Relaxed structures from a DFT study of CH4 adsorbed on Si-terminated hexagonal MoSi2(10-11)

They can include metastable forms and reference structures, such as a clean host or a free molecule. Learned potentials proposed many of the starting structures, and made any amorphous part.

A slab (CH4Mo18Si42), relaxed in rev-vdW-DF2 with the first 27 atoms held:
65
Lattice="10.3614 0 0 -1.1248 10.3002 0 0 0 25" pbc="T T F"
Si 4.466 0.665 6
Si 9.451 2.389 6.018
Si 7.545 4.098 6
Si 2.169 5.822 6.018
Si 0.262 7.532 6
Si 5.248 9.255 6.018
Si 1.502 1.751 6.596
Si 4.58 5.184 6.596
Si 7.659 8.617 6.596
Si 7.383 1.099 7.139
Mo 5.476 2.832 7.148
Si 0.1 4.532 7.139
Mo 8.555 6.265 7.148
Si 3.179 7.965 7.139
Mo 1.273 9.699 7.148
Mo 9.818 0.487 7.717
Mo 2.536 3.92 7.717
Mo 5.614 7.354 7.717
Si 3.408 1.566 8.296
Mo 8.417 3.292 8.287
Si 6.487 4.999 8.296
Mo 1.134 6.726 8.287
Si -0.796 8.433 8.296
Mo 4.213 10.159 8.287
Si 0.491 2.657 8.839
Si 3.57 6.09 8.839
Si 6.649 9.524 8.839
Si 1.391 0.373 9.374
Si 6.364 2.105 9.431
Si 4.471 3.806 9.373
Si 9.443 5.539 9.43
Si 7.549 7.24 9.374
Si 2.16 8.972 9.431
Si 8.769 1.48 10.083
Si 1.486 4.915 10.085
Si 4.565 8.348 10.085
Mo 2.343 2.559 10.478
Mo 5.421 5.992 10.477
Mo 8.5 9.425 10.478
Si 4.275 0.841 10.59
Si 7.353 4.275 10.589
Si 0.071 7.707 10.591
Mo 6.704 0.192 11.182
Mo 9.782 3.625 11.175
Mo 2.5 7.058 11.181
Mo 5.259 3.055 11.614
Mo 8.338 6.487 11.615
Mo 1.055 9.922 11.615
Si 0.316 1.282 11.835
Si 3.397 4.714 11.83
Si 6.476 8.148 11.832
Si 7.66 2.407 12.226
Si 0.377 5.837 12.233
Si 3.455 9.274 12.232
Si 8.778 0.022 12.828
Si 3.226 1.74 12.826
Si 1.491 3.454 12.827
Si 6.306 5.172 12.825
Si 4.574 6.886 12.827
Si 9.384 8.605 12.826
H 8.847 4.25 15.057
H 9.561 2.632 15.355
H 7.81 2.905 15.627
C 8.808 3.356 15.693
H 9.011 3.637 16.733

A slab (CH4Mo18Si42), relaxed in rev-vdW-DF2 with the first 27 atoms held:
65
Lattice="10.3614 0 0 -1.1248 10.3002 0 0 0 25" pbc="T T F"
Si 4.466 0.665 6
Si 9.451 2.389 6.018
Si 7.545 4.098 6
Si 2.169 5.822 6.018
Si 0.262 7.532 6
Si 5.248 9.255 6.018
Si 1.502 1.751 6.596
Si 4.58 5.184 6.596
Si 7.659 8.617 6.596
Si 7.383 1.099 7.139
Mo 5.476 2.832 7.148
Si 0.1 4.532 7.139
Mo 8.555 6.265 7.148
Si 3.179 7.965 7.139
Mo 1.273 9.699 7.148
Mo 9.818 0.487 7.717
Mo 2.536 3.92 7.717
Mo 5.614 7.354 7.717
Si 3.408 1.566 8.296
Mo 8.417 3.292 8.287
Si 6.487 4.999 8.296
Mo 1.134 6.726 8.287
Si -0.796 8.433 8.296
Mo 4.213 10.159 8.287
Si 0.491 2.657 8.839
Si 3.57 6.09 8.839
Si 6.649 9.524 8.839
Si 1.391 0.373 9.374
Si 6.364 2.105 9.431
Si 4.47 3.806 9.374
Si 9.443 5.538 9.431
Si 7.549 7.239 9.373
Si 2.161 8.973 9.43
Si 8.768 1.481 10.085
Si 1.486 4.913 10.083
Si 4.565 8.348 10.085
Mo 2.342 2.558 10.478
Mo 5.422 5.992 10.478
Mo 8.5 9.425 10.477
Si 4.275 0.84 10.591
Si 7.353 4.274 10.59
Si 0.07 7.709 10.589
Mo 6.704 0.191 11.181
Mo 9.783 3.625 11.182
Mo 2.499 7.058 11.175
Mo 5.259 3.055 11.615
Mo 8.338 6.488 11.614
Mo 1.056 9.921 11.615
Si 0.319 1.281 11.832
Si 3.395 4.715 11.835
Si 6.475 8.147 11.83
Si 7.659 2.407 12.232
Si 0.378 5.84 12.225
Si 3.455 9.27 12.233
Si 8.777 0.019 12.827
Si 3.226 1.738 12.825
Si 1.496 3.455 12.827
Si 6.305 5.173 12.826
Si 4.569 6.887 12.827
Si 9.385 8.605 12.825
H 1.549 7.591 15.079
H 2.277 5.976 15.353
H 0.521 6.224 15.612
C 1.513 6.685 15.697
H 1.703 6.947 16.745

A slab (CH4Mo18Si42), relaxed in rev-vdW-DF2 with the first 27 atoms held:
65
Lattice="10.3614 0 0 -1.1248 10.3002 0 0 0 25" pbc="T T F"
Si 4.466 0.665 6
Si 9.451 2.389 6.018
Si 7.545 4.098 6
Si 2.169 5.822 6.018
Si 0.262 7.532 6
Si 5.248 9.255 6.018
Si 1.502 1.751 6.596
Si 4.58 5.184 6.596
Si 7.659 8.617 6.596
Si 7.383 1.099 7.139
Mo 5.476 2.832 7.148
Si 0.1 4.532 7.139
Mo 8.555 6.265 7.148
Si 3.179 7.965 7.139
Mo 1.273 9.699 7.148
Mo 9.818 0.487 7.717
Mo 2.536 3.92 7.717
Mo 5.614 7.354 7.717
Si 3.408 1.566 8.296
Mo 8.417 3.292 8.287
Si 6.487 4.999 8.296
Mo 1.134 6.726 8.287
Si -0.796 8.433 8.296
Mo 4.213 10.159 8.287
Si 0.491 2.657 8.839
Si 3.57 6.09 8.839
Si 6.649 9.524 8.839
Si 1.392 0.373 9.373
Si 6.364 2.106 9.43
Si 4.47 3.807 9.374
Si 9.443 5.538 9.431
Si 7.549 7.24 9.374
Si 2.161 8.971 9.431
Si 8.768 1.481 10.085
Si 1.486 4.915 10.085
Si 4.565 8.347 10.083
Mo 2.343 2.558 10.477
Mo 5.421 5.991 10.478
Mo 8.5 9.425 10.478
Si 4.274 0.842 10.589
Si 7.353 4.273 10.591
Si 0.071 7.708 10.59
Mo 6.703 0.192 11.175
Mo 9.782 3.625 11.181
Mo 2.5 7.058 11.182
Mo 5.26 3.054 11.615
Mo 8.338 6.488 11.615
Mo 1.055 9.922 11.614
Si 0.317 1.28 11.83
Si 3.398 4.714 11.832
Si 6.474 8.149 11.835
Si 7.659 2.403 12.233
Si 0.376 5.84 12.232
Si 3.457 9.274 12.226
Si 8.773 0.021 12.827
Si 3.227 1.738 12.825
Si 1.495 3.452 12.827
Si 6.305 5.172 12.826
Si 4.575 6.889 12.828
Si 9.383 8.607 12.826
H 5.763 0.783 15.073
H 5.343 9.459 15.352
H 3.594 9.738 15.629
C 4.595 10.183 15.699
H 5.926 0.15 16.742

A slab (CH4Mo18Si42), relaxed in rev-vdW-DF2 with the first 27 atoms held:
65
Lattice="10.3614 0 0 -1.1248 10.3002 0 0 0 25" pbc="T T F"
Si 4.466 0.665 6
Si 9.451 2.389 6.018
Si 7.545 4.098 6
Si 2.169 5.822 6.018
Si 0.262 7.532 6
Si 5.248 9.255 6.018
Si 1.502 1.751 6.596
Si 4.58 5.184 6.596
Si 7.659 8.617 6.596
Si 7.383 1.099 7.139
Mo 5.476 2.832 7.148
Si 0.1 4.532 7.139
Mo 8.555 6.265 7.148
Si 3.179 7.965 7.139
Mo 1.273 9.699 7.148
Mo 9.818 0.487 7.717
Mo 2.536 3.92 7.717
Mo 5.614 7.354 7.717
Si 3.408 1.566 8.296
Mo 8.417 3.292 8.287
Si 6.487 4.999 8.296
Mo 1.134 6.726 8.287
Si -0.796 8.433 8.296
Mo 4.213 10.159 8.287
Si 0.491 2.657 8.839
Si 3.57 6.09 8.839
Si 6.649 9.524 8.839
Si 1.391 0.373 9.374
Si 6.364 2.105 9.431
Si 4.47 3.806 9.374
Si 9.443 5.538 9.431
Si 7.549 7.239 9.373
Si 2.161 8.973 9.43
Si 8.768 1.481 10.085
Si 1.486 4.913 10.083
Si 4.565 8.348 10.085
Mo 2.342 2.558 10.478
Mo 5.422 5.992 10.478
Mo 8.5 9.425 10.477
Si 4.274 0.84 10.591
Si 7.353 4.274 10.59
Si 0.07 7.709 10.589
Mo 6.704 0.191 11.181
Mo 9.782 3.625 11.182
Mo 2.499 7.058 11.175
Mo 5.259 3.055 11.615
Mo 8.338 6.488 11.614
Mo 1.056 9.921 11.615
Si 0.319 1.281 11.832
Si 3.395 4.715 11.835
Si 6.475 8.147 11.83
Si 7.659 2.407 12.232
Si 0.378 5.84 12.225
Si 3.455 9.27 12.233
Si 8.777 0.019 12.827
Si 3.226 1.739 12.826
Si 1.496 3.455 12.828
Si 6.305 5.173 12.826
Si 4.569 6.887 12.827
Si 9.385 8.605 12.825
H 1.551 7.623 15.072
H 2.264 6.002 15.357
H 0.511 6.271 15.62
C 1.508 6.722 15.698
H 1.704 6.991 16.743

A slab (CH4Mo18Si42), relaxed in rev-vdW-DF2 with the first 27 atoms held:
65
Lattice="10.3614 0 0 -1.1248 10.3002 0 0 0 25" pbc="T T F"
Si 4.466 0.665 6
Si 9.451 2.389 6.018
Si 7.545 4.098 6
Si 2.169 5.822 6.018
Si 0.262 7.532 6
Si 5.248 9.255 6.018
Si 1.502 1.751 6.596
Si 4.58 5.184 6.596
Si 7.659 8.617 6.596
Si 7.383 1.099 7.139
Mo 5.476 2.832 7.148
Si 0.1 4.532 7.139
Mo 8.555 6.265 7.148
Si 3.179 7.965 7.139
Mo 1.273 9.699 7.148
Mo 9.818 0.487 7.717
Mo 2.536 3.92 7.717
Mo 5.614 7.354 7.717
Si 3.408 1.566 8.296
Mo 8.417 3.292 8.287
Si 6.487 4.999 8.296
Mo 1.134 6.726 8.287
Si -0.796 8.433 8.296
Mo 4.213 10.159 8.287
Si 0.491 2.657 8.839
Si 3.57 6.09 8.839
Si 6.649 9.524 8.839
Si 1.391 0.373 9.374
Si 6.364 2.104 9.43
Si 4.47 3.806 9.373
Si 9.443 5.539 9.43
Si 7.549 7.24 9.374
Si 2.16 8.971 9.431
Si 8.769 1.479 10.082
Si 1.486 4.915 10.085
Si 4.565 8.348 10.085
Mo 2.343 2.558 10.478
Mo 5.421 5.992 10.478
Mo 8.5 9.424 10.478
Si 4.275 0.841 10.59
Si 7.353 4.275 10.589
Si 0.071 7.707 10.591
Mo 6.704 0.191 11.182
Mo 9.782 3.625 11.175
Mo 2.5 7.058 11.181
Mo 5.259 3.055 11.614
Mo 8.338 6.487 11.615
Mo 1.055 9.921 11.615
Si 0.316 1.282 11.835
Si 3.396 4.714 11.83
Si 6.476 8.147 11.832
Si 7.66 2.406 12.225
Si 0.376 5.836 12.233
Si 3.455 9.274 12.232
Si 8.778 0.021 12.827
Si 3.226 1.74 12.826
Si 1.49 3.454 12.828
Si 6.306 5.171 12.826
Si 4.573 6.886 12.827
Si 9.384 8.605 12.826
H 8.808 4.109 15.095
H 9.534 2.492 15.366
H 7.774 2.737 15.607
C 8.766 3.198 15.706
H 8.943 3.453 16.758
